Relaxed crystal structures

NiTaO4 (Cmmm), relaxed in r2SCAN:
{"group": "Cmmm", "cell": {"a": 6.758, "b": 6.371, "c": 2.973}, "sites": [["Ni", "2a", 0, 0, 0], ["Ta", "2c", 0.5, 0, 0.5], ["O", "4g", 0.3085, 0, 0], ["O", "4j", 0, 0.1873, 0.5]]}

NiTaO4 (I41md), relaxed in r2SCAN+U:
{"group": "I4_1md", "cell": {"a": 6.614, "c": 5.885}, "sites": [["Ni", "4a", 0, 0, 0], ["Ta", "4a", 0, 0, 0.4958], ["O", "8b", 0, 0.1905, 0.2457], ["O", "8b", 0, 0.1974, 0.7545]]}

NiB2O4 (C2/c), relaxed in r2SCAN:
{"group": "C2/c", "cell": {"a": 9.251, "b": 5.51, "c": 4.418, "beta": 108.35}, "sites": [["Ni", "4e", 0, 0.1508, 0.25], ["B", "8f", 0.1846, 0.3923, 0.8708], ["O", "8f", 0.1367, 0.4088, 0.5283], ["O", "8f", 0.1444, 0.1494, 0.9812]]}

MgNi2O3 (Immm), relaxed in r2SCAN:
{"group": "Immm", "cell": {"a": 2.965, "b": 4.175, "c": 8.816}, "sites": [["Mg", "2a", 0, 0, 0], ["Ni", "4i", 0, 0, 0.3326], ["O", "2d", 0.5, 0, 0.5], ["O", "4j", 0.5, 0, 0.1665]]}
